Relaxed structures from a DFT study of interstitial H in amorphous Ga-Zn oxide (Ga:Zn = 1:2)

They can include metastable forms and reference structures, such as a clean host or a free molecule. Learned potentials proposed many of the starting structures, and made any amorphous part.

A periodic cell (Ga24HO84Zn48, charge +1), relaxed in r2SCAN:
157
Lattice="12.5613 0 0 0 12.5613 0 0 0 12.5613" pbc="T T T"
Zn 10.793 8.982 0.033
O 4.695 2.651 0.068
Zn 0.42 4.016 0.079
Ga 6.971 11.007 0.254
O 5.417 11.965 0.296
O 2.301 12.104 0.429
Zn 6.344 3.603 0.507
O 6.529 9.248 0.561
O 2.954 9.385 0.631
O 7.548 1.813 0.672
O 11.427 10.872 0.729
Ga 8.902 6.365 0.985
O 0.643 7.73 0.965
O 10.443 7.326 1.069
O 9.112 4.476 1.234
Zn 4.723 8.96 1.238
O 8.328 11.622 1.308
Zn 3.292 2.636 1.389
Zn 0.755 11.59 1.568
Zn 3.964 11.898 1.565
Zn 10.832 3.73 1.741
O 12.373 4.994 1.767
Ga 10.047 11.391 1.885
Ga 11.974 6.813 1.972
O 4.573 7.247 2.019
Zn 1.798 8.846 2.091
Ga 7.964 0.875 2.235
O 6.374 4.464 2.174
Zn 6.141 6.374 2.213
O 9.952 0.658 2.376
O 0.43 0.786 2.467
O 7.996 6.729 2.532
O 3.618 0.942 2.701
O 4.454 10.361 2.686
Ga 8.079 4.253 2.823
O 2.213 3.12 2.989
O 6.553 0.013 3.109
O 1.285 10.626 3.152
Ga 11.407 1.192 3.368
Ga 1.935 1.285 3.437
O 7.977 2.462 3.383
Zn 0.528 4.177 3.398
O 10.416 10.43 3.395
O 11.429 3.036 3.518
O 12.082 7.317 3.703
Ga 5.89 10.954 3.707
Zn 3.916 7.245 3.791
O 2.194 8.105 3.849
Zn 5.029 0.872 4.079
O 9.155 4.892 4.185
O 7.072 9.667 4.187
Zn 3.029 10.299 4.235
Zn 12.191 10.952 4.204
Zn 3.157 4.179 4.319
O 4.504 5.48 4.415
Zn 8.676 6.757 4.379
Zn 8.929 10.214 4.605
O 1.447 5.152 4.728
O 11.459 0.206 4.916
Ga 1.036 6.951 4.853
O 4.615 11.614 4.931
Zn 10.324 3.662 5.071
O 1.695 1 5.21
Ga 7.538 2.567 5.197
Zn 11.296 8.408 5.162
O 4.596 8.533 5.227
O 6.907 6.799 5.266
O 9.371 8.363 5.415
O 5.993 1.664 5.479
Ga 6.397 8.537 5.455
Ga 5.735 5.476 5.739
O 12.27 9.94 5.827
O 9.186 2.261 5.91
O 8.474 11.52 5.917
Zn 9.706 0.361 6.005
O 3.412 3.416 6.164
O 6.88 4.092 6.168
O 12.133 6.975 6.257
O 2.711 10.236 6.347
O 2.211 7.159 6.42
Zn 12.549 0.665 6.533
Ga 2.538 1.853 6.608
Ga 3.437 8.498 6.654
O 11.23 4.104 6.758
Zn 2.826 5.274 6.819
Zn 4.305 11.584 6.82
Zn 5.161 2.577 6.889
Ga 0.979 10.289 7.088
Ga 10.962 5.878 7.178
O 9.145 6.264 7.207
Ga 8.794 8.103 7.197
O 7.065 8.816 7.187
O 4.746 5.746 7.332
O 3.846 0.851 7.418
Zn 7.362 11.216 7.411
O 10.827 0.917 7.567
O 1.072 2 7.696
Zn 7.965 4.797 7.678
Zn 10.159 2.725 7.893
O 0.561 11.868 7.927
Zn 0.751 7.091 7.953
Zn 0.296 3.724 8.068
O 1.531 5.186 8.261
O 4.218 8.434 8.278
O 5.648 11.463 8.262
O 1.088 8.993 8.426
Zn 5.985 7.729 8.59
O 5.37 3.122 8.678
Zn 10.771 12.044 8.708
O 8.541 3.33 8.758
O 11.601 6.395 8.83
O 9.474 8.754 8.758
O 8.743 11.58 8.804
Ga 5.056 4.902 8.96
Zn 1.379 0.635 9.164
Zn 4.631 0.682 9.237
O 6.749 5.795 9.221
O 11.511 3.305 9.417
Zn 2.916 8.885 9.626
Zn 6.967 2.768 9.707
Zn 12.48 9.533 9.847
Zn 5.635 10.406 9.947
H 9.2 2.232 9.969
Zn 10.286 7.461 9.97
Ga 9.052 10.136 10.018
Zn 2.117 5.582 10.088
O 10.898 10.802 10.123
Zn 7.953 0.175 10.171
O 2.983 1.253 10.221
O 6.465 8.646 10.182
O 6.244 1.068 10.307
O 3.84 4.775 10.31
Zn 11.351 5.008 10.289
O 3.752 10.465 10.428
O 2.118 7.459 10.604
O 9.367 1.558 10.676
Ga 7.854 5.465 10.743
O 9.629 5.796 10.732
O 0.168 0.686 10.826
Zn 11.411 2.047 10.86
Zn 3.519 3.023 11.028
O 7.472 11.037 11.013
O 11.768 8.185 11.087
O 0.962 10.441 11.186
O 0.459 5.45 11.335
O 7.378 3.814 11.389
O 9.114 8.949 11.503
Zn 12.025 11.605 11.553
Ga 0.71 7.309 11.74
Ga 7.34 8.367 11.738
Zn 1.815 1.046 11.872
Ga 2.632 10.571 11.864
Zn 5.88 1.122 12.234
Zn 9.004 2.84 12.313
O 7.529 6.585 12.256
O 1.964 2.89 12.474
O 11.09 3.05 12.493

A periodic cell (Ga24HO84Zn48, charge +1), relaxed in HSE06:
157
Lattice="12.5613 0 0 0 12.5613 0 0 0 12.5613" pbc="T T T"
Zn 10.791 8.974 0.029
O 4.701 2.657 0.079
Zn 0.428 4.022 0.08
Ga 6.976 11.007 0.26
O 5.432 11.973 0.308
O 2.3 12.103 0.421
Zn 6.344 3.61 0.511
O 6.527 9.254 0.554
O 2.956 9.399 0.639
O 7.553 1.82 0.681
O 11.419 10.88 0.726
Ga 8.903 6.377 1
O 0.647 7.718 0.962
O 10.453 7.319 1.069
O 9.113 4.492 1.246
Zn 4.722 8.955 1.243
O 8.334 11.628 1.305
Zn 3.293 2.632 1.398
Zn 0.763 11.595 1.572
Zn 3.967 11.896 1.561
Zn 10.836 3.748 1.736
O 12.378 4.998 1.766
Ga 10.048 11.397 1.886
Ga 11.98 6.814 1.973
O 4.581 7.245 2.022
Zn 1.8 8.836 2.09
Ga 7.963 0.869 2.234
O 6.395 4.484 2.171
Zn 6.161 6.389 2.213
O 9.952 0.659 2.38
O 0.435 0.785 2.477
O 8.003 6.794 2.523
O 3.615 0.941 2.702
O 4.457 10.363 2.69
Ga 8.082 4.229 2.819
O 2.216 3.113 2.999
O 1.283 10.622 3.15
O 6.564 12.559 3.113
Ga 11.41 1.195 3.36
Ga 1.939 1.284 3.441
O 7.962 2.454 3.386
Zn 0.532 4.167 3.388
O 10.409 10.442 3.395
O 11.426 3.035 3.512
O 12.087 7.317 3.7
Ga 5.887 10.947 3.711
Zn 3.917 7.234 3.79
O 2.196 8.094 3.846
Zn 5.042 0.856 4.076
O 9.144 4.892 4.17
O 7.064 9.67 4.208
Zn 3.028 10.296 4.235
Zn 12.186 10.949 4.206
Zn 3.141 4.181 4.337
O 4.497 5.471 4.428
Zn 8.662 6.758 4.368
Zn 8.925 10.208 4.614
O 1.436 5.151 4.718
Ga 1.038 6.944 4.845
O 11.468 0.215 4.906
O 4.62 11.61 4.933
Zn 10.316 3.664 5.063
O 1.706 1.002 5.21
Ga 7.53 2.571 5.2
Zn 11.298 8.401 5.168
O 4.596 8.523 5.233
O 6.895 6.793 5.252
O 9.374 8.358 5.423
O 5.983 1.681 5.472
Ga 6.393 8.526 5.458
Ga 5.733 5.473 5.739
O 12.278 9.935 5.826
O 9.179 2.265 5.898
O 8.487 11.526 5.924
Zn 9.715 0.374 5.982
O 3.397 3.417 6.176
O 6.879 4.096 6.166
O 12.129 6.962 6.248
O 2.712 10.228 6.349
O 2.208 7.158 6.412
Zn 12.551 0.658 6.534
Ga 2.533 1.852 6.61
Ga 3.433 8.493 6.649
O 11.223 4.108 6.753
Zn 2.835 5.284 6.837
Zn 4.3 11.594 6.822
Zn 5.147 2.588 6.884
Ga 0.982 10.284 7.086
Ga 10.958 5.876 7.175
O 9.145 6.259 7.209
Ga 8.79 8.092 7.196
O 7.061 8.781 7.185
O 4.755 5.729 7.339
O 3.846 0.861 7.418
Zn 7.369 11.239 7.412
O 10.825 0.908 7.559
O 1.07 2.002 7.691
Zn 7.966 4.787 7.685
Zn 10.17 2.721 7.891
Zn 0.744 7.092 7.935
O 0.575 11.864 7.916
Zn 0.296 3.729 8.059
O 1.529 5.193 8.266
O 4.207 8.412 8.272
O 5.651 11.46 8.255
O 1.086 8.992 8.421
Zn 5.982 7.731 8.597
O 5.385 3.119 8.677
Zn 10.741 12.028 8.689
O 8.545 3.311 8.75
O 11.598 6.397 8.819
O 9.462 8.75 8.755
O 8.737 11.574 8.816
Ga 5.063 4.891 8.967
Zn 1.362 0.645 9.164
Zn 4.629 0.717 9.238
O 6.746 5.785 9.236
O 11.518 3.309 9.414
Zn 2.92 8.877 9.625
Zn 6.974 2.775 9.718
Zn 12.49 9.529 9.853
Zn 5.629 10.406 9.944
H 9.189 2.23 9.96
Zn 10.289 7.462 9.962
Ga 9.053 10.128 10.018
Zn 2.126 5.593 10.09
O 10.896 10.794 10.11
Zn 7.953 0.167 10.19
O 2.977 1.266 10.22
O 6.46 8.646 10.188
O 6.25 1.071 10.311
O 3.839 4.767 10.303
Zn 11.354 5.014 10.277
O 3.749 10.452 10.439
O 2.118 7.462 10.618
O 9.361 1.563 10.668
O 9.624 5.795 10.705
O 0.157 0.69 10.829
Ga 7.855 5.473 10.752
Zn 11.402 2.056 10.858
O 7.481 11.03 11.023
Zn 3.513 3.03 11.053
O 11.771 8.179 11.086
O 0.961 10.447 11.187
O 0.46 5.448 11.333
O 7.388 3.823 11.396
O 9.111 8.951 11.501
Zn 12.014 11.599 11.539
Ga 0.707 7.3 11.741
Ga 7.34 8.375 11.738
Zn 1.809 1.044 11.862
Ga 2.627 10.567 11.866
Zn 5.884 1.128 12.238
Zn 9.005 2.841 12.311
O 7.547 6.597 12.255
O 1.966 2.884 12.486
O 11.088 3.051 12.496

A periodic cell (Ga24HO84Zn48, charge +1), relaxed in r2SCAN:
157
Lattice="12.5613 0 0 0 12.5613 0 0 0 12.5613" pbc="T T T"
Zn 10.815 8.986 0.031
O 4.704 2.634 0.072
Zn 0.48 4.003 0.122
Ga 6.956 11.005 0.269
O 5.399 11.956 0.292
O 2.292 12.107 0.426
Zn 6.353 3.586 0.495
O 6.53 9.242 0.572
O 2.942 9.383 0.628
O 7.487 1.807 0.68
O 11.428 10.889 0.717
Ga 8.938 6.335 0.911
O 0.628 7.787 0.993
O 10.447 7.337 1.074
O 9.114 4.44 1.174
Zn 4.714 8.975 1.237
O 8.307 11.624 1.325
Zn 3.321 2.634 1.413
Zn 0.753 11.589 1.567
Zn 3.951 11.909 1.562
Zn 10.84 3.732 1.711
O 12.376 5.025 1.788
Ga 10.039 11.409 1.864
Ga 11.973 6.834 1.992
O 4.58 7.261 2.013
O 6.354 4.481 2.143
Zn 6.158 6.394 2.132
Zn 1.81 8.86 2.122
Ga 7.94 0.89 2.228
O 9.94 0.671 2.369
O 0.438 0.784 2.469
O 8.029 6.637 2.494
O 3.598 0.936 2.713
O 4.442 10.374 2.689
Ga 8.076 4.313 2.775
O 2.22 3.129 3.005
O 6.55 0.024 3.133
O 1.289 10.624 3.159
Ga 11.406 1.192 3.344
O 7.952 2.504 3.33
Zn 0.526 4.181 3.389
O 10.403 10.445 3.376
Ga 1.923 1.303 3.456
O 11.431 3.032 3.504
O 12.075 7.319 3.732
Ga 5.882 10.962 3.71
Zn 3.919 7.225 3.78
O 2.188 8.071 3.864
Zn 5.004 0.871 4.08
O 9.165 4.891 4.169
O 7.049 9.649 4.155
Zn 3.038 10.308 4.246
Zn 12.181 10.918 4.189
Zn 3.12 4.178 4.381
O 4.477 5.468 4.43
Zn 8.671 6.752 4.365
Zn 8.905 10.184 4.562
O 1.4 5.121 4.768
O 11.474 0.19 4.888
Ga 1.029 6.924 4.873
O 4.61 11.616 4.946
Zn 10.33 3.667 5.031
Ga 7.494 2.599 5.12
O 1.671 1.056 5.238
O 6.893 6.803 5.235
Zn 11.292 8.388 5.2
O 4.579 8.531 5.216
O 9.362 8.366 5.393
Ga 6.38 8.536 5.444
O 5.954 1.709 5.453
Ga 5.731 5.471 5.726
O 9.156 2.174 5.776
O 12.253 9.938 5.837
Zn 9.727 0.247 5.888
O 8.449 11.462 5.916
O 6.925 4.117 6.125
O 3.397 3.44 6.234
O 12.106 6.939 6.293
O 2.7 10.228 6.344
O 2.195 7.137 6.448
Zn 12.554 0.652 6.526
Ga 3.421 8.486 6.642
Ga 2.496 1.893 6.662
O 11.132 4.061 6.802
Zn 4.27 11.598 6.835
Zn 5.144 2.547 6.92
Zn 2.833 5.278 6.916
Ga 0.971 10.288 7.09
Ga 10.918 5.86 7.217
O 9.129 6.308 7.193
Ga 8.784 8.14 7.181
O 7.047 8.822 7.174
O 4.778 5.727 7.349
O 3.828 0.883 7.434
Zn 7.344 11.236 7.435
O 10.798 0.875 7.507
Zn 9.848 2.529 7.609
O 1.014 2.039 7.741
Zn 7.931 4.861 7.655
O 0.614 11.89 7.904
Zn 0.171 3.743 8.04
Zn 0.717 7.082 7.979
O 1.466 5.167 8.305
O 4.21 8.43 8.26
O 5.619 11.483 8.265
O 1.072 8.99 8.428
Zn 5.976 7.738 8.589
O 5.595 3.116 8.653
O 8.707 3.492 8.748
O 9.469 8.766 8.75
Zn 10.685 12.079 8.735
O 8.711 11.588 8.827
O 11.562 6.365 8.875
Ga 5.144 4.853 8.96
Zn 1.409 0.632 9.17
Zn 4.696 0.682 9.246
O 6.792 5.825 9.221
H 10.438 3.525 9.378
O 11.402 3.422 9.585
Zn 2.929 8.912 9.61
Zn 7.219 2.69 9.699
Zn 12.465 9.543 9.846
Zn 10.261 7.489 9.986
Ga 9.033 10.138 10.018
Zn 5.652 10.445 9.973
Zn 2.166 5.603 10.097
O 10.892 10.808 10.117
O 3.022 1.242 10.218
O 3.861 4.726 10.243
O 6.462 8.661 10.175
Zn 8.095 0.196 10.339
O 6.319 1.061 10.296
O 3.758 10.479 10.432
Zn 11.442 5.176 10.525
O 2.17 7.482 10.613
O 0.189 0.715 10.807
Ga 7.868 5.471 10.755
O 9.42 1.432 10.895
O 9.647 5.843 10.868
Zn 11.277 1.917 10.957
Zn 3.549 3.01 11.041
O 7.456 11.02 11.029
O 11.795 8.17 11.091
O 0.956 10.44 11.188
O 7.38 3.82 11.366
O 0.571 5.497 11.418
O 9.123 8.933 11.489
Zn 12.026 11.63 11.534
Ga 7.333 8.377 11.734
Ga 0.782 7.377 11.776
Zn 1.825 1.06 11.868
Ga 2.631 10.579 11.863
Zn 5.876 1.107 12.196
Zn 8.965 2.759 12.255
O 7.497 6.593 12.257
O 2.017 2.89 12.485
O 11.24 3.11 12.495

A periodic cell (Ga24HO84Zn48, charge +1), relaxed in HSE06:
157
Lattice="12.5613 0 0 0 12.5613 0 0 0 12.5613" pbc="T T T"
Zn 10.811 8.976 0.023
O 4.714 2.65 0.085
Zn 0.476 4.001 0.112
Ga 6.956 11.003 0.276
O 5.415 11.971 0.309
O 2.292 12.105 0.419
Zn 6.364 3.6 0.496
O 6.522 9.245 0.564
O 2.943 9.396 0.637
O 7.5 1.818 0.696
O 11.42 10.897 0.715
Ga 8.921 6.369 0.97
O 0.636 7.77 0.985
O 10.459 7.331 1.072
O 9.116 4.482 1.21
Zn 4.71 8.962 1.243
O 8.312 11.626 1.322
Zn 3.321 2.635 1.416
Zn 0.76 11.596 1.57
Zn 3.953 11.905 1.561
Zn 10.841 3.762 1.702
O 12.386 5.026 1.78
Ga 10.04 11.412 1.864
Ga 11.981 6.832 1.988
O 4.577 7.25 2.018
O 6.386 4.505 2.142
Zn 1.806 8.85 2.119
Ga 7.939 0.874 2.23
Zn 6.17 6.41 2.159
O 9.939 0.668 2.373
O 0.442 0.787 2.477
O 8.016 6.767 2.505
O 3.597 0.936 2.716
O 4.441 10.372 2.695
Ga 8.079 4.26 2.78
O 2.227 3.124 3.011
O 6.557 0.003 3.137
O 1.283 10.62 3.154
Ga 11.408 1.198 3.336
O 7.934 2.48 3.346
Zn 0.534 4.171 3.374
O 10.394 10.455 3.378
Ga 1.929 1.303 3.458
O 11.426 3.035 3.494
O 12.082 7.319 3.723
Ga 5.875 10.95 3.716
Zn 3.915 7.214 3.784
O 2.189 8.066 3.863
Zn 5.018 0.853 4.08
O 9.139 4.894 4.155
O 7.039 9.65 4.18
Zn 3.034 10.299 4.246
Zn 12.176 10.919 4.19
Zn 3.112 4.183 4.392
O 4.483 5.459 4.438
Zn 8.646 6.758 4.362
Zn 8.898 10.18 4.572
O 1.396 5.125 4.749
O 11.478 0.201 4.877
Ga 1.03 6.921 4.863
O 4.613 11.61 4.949
Zn 10.319 3.675 5.015
Ga 7.486 2.597 5.139
O 1.679 1.061 5.235
Zn 11.294 8.386 5.196
O 4.579 8.518 5.224
O 6.884 6.798 5.255
O 9.366 8.365 5.405
O 5.943 1.724 5.453
Ga 6.374 8.529 5.455
Ga 5.729 5.465 5.736
O 9.156 2.183 5.769
O 12.263 9.935 5.833
Zn 9.732 0.259 5.87
O 8.454 11.473 5.92
O 6.928 4.12 6.131
O 3.382 3.439 6.24
O 12.107 6.933 6.275
O 2.704 10.217 6.343
O 2.195 7.132 6.439
Zn 12.555 0.643 6.527
Ga 3.418 8.479 6.641
Ga 2.488 1.891 6.661
O 11.134 4.073 6.784
Zn 4.264 11.608 6.836
Zn 5.125 2.554 6.921
Zn 2.839 5.282 6.931
Ga 0.978 10.284 7.085
Ga 10.918 5.866 7.205
O 9.133 6.308 7.197
Ga 8.78 8.135 7.181
O 7.046 8.807 7.178
O 3.823 0.892 7.435
O 4.782 5.706 7.359
Zn 7.344 11.244 7.436
O 10.796 0.864 7.5
Zn 9.869 2.532 7.59
O 1.011 2.044 7.736
Zn 7.938 4.859 7.669
O 0.647 11.891 7.885
Zn 0.171 3.749 8.027
Zn 0.717 7.086 7.957
O 1.468 5.169 8.309
O 4.201 8.404 8.257
O 5.615 11.484 8.267
O 1.072 8.991 8.421
Zn 5.975 7.74 8.6
O 5.601 3.113 8.653
O 8.716 3.473 8.736
O 9.46 8.77 8.744
Zn 10.643 12.074 8.727
O 8.695 11.576 8.839
O 11.574 6.374 8.851
Ga 5.151 4.844 8.972
Zn 1.4 0.642 9.168
Zn 4.698 0.696 9.248
O 6.789 5.812 9.24
H 10.422 3.529 9.368
O 11.384 3.426 9.566
Zn 2.936 8.9 9.613
Zn 7.223 2.701 9.703
Zn 12.476 9.543 9.85
Zn 10.268 7.494 9.964
Ga 9.033 10.131 10.021
Zn 5.647 10.44 9.977
Zn 2.175 5.606 10.098
O 10.889 10.802 10.103
O 3.022 1.25 10.218
O 3.864 4.72 10.244
O 6.459 8.656 10.185
O 6.324 1.071 10.306
Zn 8.081 0.182 10.35
O 3.755 10.462 10.446
Zn 11.444 5.184 10.491
O 2.167 7.478 10.623
O 0.182 0.717 10.807
Ga 7.879 5.476 10.768
O 9.647 5.842 10.792
O 9.432 1.399 10.889
Zn 11.278 1.932 10.943
O 7.454 11.01 11.04
Zn 3.549 3.012 11.061
O 11.798 8.165 11.085
O 0.954 10.448 11.188
O 7.408 3.823 11.376
O 0.564 5.489 11.408
O 9.119 8.941 11.49
Zn 12.013 11.626 11.52
Ga 7.335 8.381 11.737
Ga 0.775 7.361 11.771
Zn 1.823 1.055 11.856
Ga 2.623 10.573 11.866
Zn 5.882 1.119 12.208
Zn 8.975 2.729 12.242
O 7.53 6.603 12.26
O 2.015 2.881 12.493
O 11.221 3.108 12.495

A periodic cell (Ga24HO84Zn48, charge +1), relaxed in r2SCAN:
157
Lattice="12.5613 0 0 0 12.5613 0 0 0 12.5613" pbc="T T T"
O 4.76 2.666 0.093
Zn 0.444 3.998 0.061
Ga 6.958 10.931 0.299
O 5.423 11.93 0.311
O 2.292 12.088 0.437
Zn 6.482 3.544 0.517
O 6.515 9.16 0.542
O 2.929 9.349 0.643
O 7.599 1.736 0.671
O 11.421 10.834 0.737
O 10.383 7.205 0.918
O 0.538 7.799 0.939
Ga 8.755 6.374 1.133
Zn 4.707 8.905 1.241
O 9.091 4.525 1.332
Zn 3.332 2.657 1.392
O 8.312 11.525 1.378
Zn 0.735 11.591 1.569
Zn 3.956 11.885 1.559
Zn 10.797 3.713 1.676
O 12.362 4.972 1.72
Ga 11.911 6.779 1.91
Ga 10.055 11.337 1.906
O 4.521 7.193 2.01
Zn 1.744 8.852 2.096
O 6.406 4.371 2.219
Ga 7.98 0.81 2.25
O 9.955 0.603 2.385
Zn 6.013 6.224 2.365
O 0.396 0.776 2.487
O 7.848 6.857 2.603
O 3.608 0.946 2.671
O 4.442 10.342 2.678
Ga 8.105 4.15 2.882
O 2.205 3.131 2.97
O 6.522 0.014 3.099
O 1.281 10.645 3.167
Ga 11.376 1.19 3.4
Ga 1.925 1.298 3.411
O 8.031 2.375 3.436
Zn 0.482 4.148 3.362
O 10.437 10.423 3.447
O 11.363 3.037 3.503
O 11.976 7.253 3.653
Ga 5.865 10.959 3.703
Zn 3.838 7.259 3.771
O 2.096 8.043 3.819
Zn 5.003 0.886 4.058
O 9.104 4.888 4.246
O 7.059 9.697 4.205
Zn 3.009 10.398 4.226
Zn 12.2 11.027 4.246
Zn 3.106 4.205 4.333
O 4.507 5.478 4.355
Zn 8.634 6.757 4.402
Zn 8.909 10.275 4.634
O 1.372 5.112 4.717
Ga 0.964 6.908 4.82
O 4.585 11.629 4.922
O 11.432 0.257 4.989
Zn 10.288 3.625 5.106
Zn 11.276 8.463 5.065
O 1.716 0.978 5.174
Ga 7.511 2.525 5.229
O 4.571 8.514 5.183
O 6.889 6.806 5.343
O 9.353 8.399 5.378
Ga 6.367 8.549 5.442
O 5.948 1.659 5.476
Ga 5.693 5.473 5.723
O 12.273 9.947 5.818
O 8.432 11.582 5.936
O 9.123 2.297 6.037
Zn 9.686 0.395 6.138
O 6.851 4.095 6.122
O 3.39 3.433 6.17
O 12.122 7.029 6.213
O 2.71 10.221 6.31
O 2.207 7.122 6.387
Zn 12.489 0.654 6.646
Ga 2.521 1.84 6.57
Ga 3.415 8.483 6.609
O 11.225 4.12 6.76
Zn 4.266 11.598 6.821
Zn 5.124 2.561 6.906
Zn 2.839 5.269 6.878
Ga 10.958 5.902 7.091
Ga 8.767 8.157 7.144
Ga 0.986 10.304 7.067
O 9.158 6.328 7.176
O 7.037 8.87 7.171
O 4.755 5.726 7.343
O 3.846 0.881 7.414
Zn 7.308 11.219 7.423
Zn 7.936 4.867 7.548
O 10.79 0.997 7.681
O 1.079 2.011 7.681
Zn 0.772 7.119 7.904
O 0.726 11.901 7.896
Zn 0.313 3.734 7.979
Zn 10.117 2.807 8.082
O 4.194 8.427 8.234
O 1.522 5.217 8.296
O 5.587 11.48 8.288
O 1.073 9.012 8.422
Zn 5.964 7.751 8.576
O 5.534 3.115 8.659
O 9.448 8.798 8.705
O 11.61 6.403 8.756
O 8.627 11.565 8.84
O 8.607 3.713 8.898
Ga 5.14 4.87 8.958
Zn 10.457 12.401 9.087
Zn 1.452 0.645 9.164
Zn 4.683 0.658 9.232
O 6.779 5.838 9.229
O 11.6 3.328 9.418
Zn 2.917 8.922 9.586
Zn 7.162 2.7 9.667
Zn 10.421 7.575 9.777
Zn 12.455 9.66 9.801
Ga 9.02 10.134 10.017
Zn 5.632 10.428 10
Zn 2.209 5.622 10.099
O 3.053 1.251 10.233
Zn 11.614 5.041 10.188
O 6.439 8.646 10.17
O 10.851 10.843 10.156
Zn 7.971 0.162 10.326
O 6.283 1.096 10.327
O 3.891 4.742 10.275
O 3.735 10.472 10.445
Ga 7.93 5.328 10.649
O 2.183 7.492 10.617
O 9.577 1.191 10.677
O 9.79 5.832 10.741
O 0.228 0.68 10.822
Zn 11.412 2.014 10.803
Zn 3.586 3.011 11.043
O 11.791 8.194 11.02
O 7.428 10.994 11.059
O 0.925 10.409 11.236
O 7.524 3.724 11.416
O 0.543 5.497 11.364
O 9.109 8.903 11.455
H 9.951 6.177 11.638
Zn 12.007 11.637 11.572
Ga 0.756 7.385 11.723
Ga 7.334 8.3 11.7
Zn 1.854 1.044 11.872
Ga 2.61 10.545 11.88
Zn 9.084 2.5 12.124
Zn 5.872 1.09 12.247
O 7.635 6.509 12.157
O 11.086 3.042 12.448
O 2.006 2.893 12.467
Zn 10.793 8.961 12.54

A periodic cell (Ga24HO84Zn48, charge +1), relaxed in HSE06:
157
Lattice="12.5613 0 0 0 12.5613 0 0 0 12.5613" pbc="T T T"
O 4.765 2.675 0.099
Zn 0.452 4.005 0.061
Ga 6.957 10.944 0.307
O 5.432 11.946 0.32
O 2.291 12.088 0.43
Zn 6.484 3.548 0.52
O 6.513 9.178 0.55
O 7.602 1.746 0.67
O 2.929 9.367 0.655
O 11.412 10.847 0.736
O 10.4 7.217 0.924
O 0.548 7.784 0.936
Ga 8.777 6.398 1.146
O 9.099 4.555 1.342
Zn 4.702 8.91 1.25
Zn 3.333 2.663 1.396
O 8.319 11.544 1.365
Zn 0.748 11.594 1.577
Zn 3.957 11.891 1.555
Zn 10.799 3.729 1.666
O 12.365 4.978 1.715
Ga 11.922 6.783 1.914
Ga 10.054 11.351 1.906
O 4.528 7.198 2.015
Zn 1.75 8.835 2.099
Ga 7.978 0.817 2.246
O 6.423 4.417 2.199
Zn 6.054 6.275 2.332
O 9.952 0.611 2.393
O 0.403 0.774 2.496
O 7.873 6.91 2.599
O 3.61 0.952 2.672
O 4.446 10.355 2.684
Ga 8.104 4.157 2.873
O 2.207 3.128 2.974
O 6.538 0.002 3.104
O 1.283 10.637 3.168
Zn 0.484 4.14 3.347
Ga 11.382 1.192 3.394
Ga 1.931 1.302 3.413
O 7.998 2.389 3.418
O 10.426 10.438 3.443
O 11.364 3.033 3.489
O 11.975 7.247 3.656
Ga 5.867 10.956 3.708
Zn 3.839 7.236 3.775
O 2.092 8.006 3.809
Zn 5.019 0.875 4.055
O 9.095 4.888 4.238
O 7.049 9.696 4.221
Zn 3.015 10.415 4.228
Zn 12.194 11.016 4.247
Zn 3.082 4.201 4.357
O 4.483 5.467 4.39
Zn 8.627 6.756 4.404
Zn 8.904 10.262 4.639
O 1.349 5.1 4.717
Ga 0.961 6.891 4.817
O 4.596 11.629 4.928
O 11.448 0.258 4.977
Zn 10.289 3.627 5.089
Zn 11.28 8.451 5.079
O 1.737 0.986 5.172
Ga 7.51 2.535 5.22
O 4.569 8.507 5.186
O 6.873 6.8 5.319
O 9.356 8.395 5.391
Ga 6.36 8.537 5.443
O 5.947 1.68 5.466
Ga 5.693 5.468 5.726
O 12.281 9.94 5.817
O 8.439 11.574 5.943
O 9.132 2.281 5.985
Zn 9.698 0.39 6.109
O 6.853 4.097 6.122
O 3.379 3.437 6.19
O 12.118 7.012 6.211
O 2.711 10.214 6.306
O 2.205 7.118 6.381
Zn 12.494 0.643 6.648
Ga 2.521 1.841 6.576
Ga 3.407 8.478 6.601
O 11.225 4.122 6.749
Zn 4.258 11.607 6.825
Zn 5.119 2.575 6.897
Zn 2.856 5.284 6.902
Ga 10.95 5.894 7.092
Ga 8.762 8.145 7.147
Ga 0.991 10.298 7.064
O 9.155 6.32 7.172
O 7.031 8.832 7.17
O 3.848 0.89 7.412
O 4.776 5.718 7.36
Zn 7.311 11.238 7.427
Zn 7.945 4.851 7.56
O 10.792 0.972 7.667
O 1.079 2.012 7.676
Zn 0.762 7.116 7.892
O 0.756 11.898 7.881
Zn 0.318 3.738 7.973
Zn 10.143 2.787 8.052
O 4.178 8.412 8.226
O 1.521 5.225 8.301
O 5.587 11.479 8.287
O 1.069 9.009 8.415
Zn 5.952 7.754 8.578
O 5.529 3.108 8.66
O 9.437 8.783 8.708
O 8.615 3.641 8.842
O 11.596 6.397 8.752
O 8.618 11.553 8.855
Ga 5.147 4.858 8.971
Zn 10.428 12.408 9.094
Zn 1.445 0.654 9.162
Zn 4.689 0.687 9.228
O 6.783 5.817 9.258
O 11.607 3.326 9.411
Zn 2.917 8.909 9.588
Zn 7.167 2.708 9.661
Zn 10.416 7.566 9.782
Zn 12.466 9.654 9.808
Ga 9.032 10.125 10.012
Zn 5.622 10.422 9.998
Zn 2.211 5.627 10.103
O 10.852 10.835 10.144
O 3.053 1.261 10.231
Zn 11.597 5.038 10.182
O 6.412 8.631 10.185
Zn 7.965 0.14 10.346
O 6.296 1.099 10.328
O 3.89 4.741 10.276
O 3.727 10.457 10.456
O 2.177 7.49 10.63
O 9.585 1.164 10.684
Ga 7.894 5.369 10.706
O 9.765 5.831 10.746
O 0.224 0.682 10.819
Zn 11.411 2.02 10.802
O 11.791 8.189 11.018
Zn 3.582 3.017 11.061
O 7.422 10.974 11.069
O 0.92 10.414 11.241
O 7.535 3.737 11.412
O 0.531 5.492 11.357
O 9.105 8.906 11.452
H 9.945 6.17 11.637
Zn 11.996 11.635 11.559
Ga 0.747 7.371 11.723
Ga 7.328 8.331 11.706
Zn 1.852 1.043 11.86
Ga 2.602 10.541 11.883
Zn 9.085 2.492 12.108
Zn 5.873 1.102 12.243
O 7.633 6.543 12.187
O 11.081 3.045 12.444
O 2.007 2.888 12.475
Zn 10.796 8.966 12.535
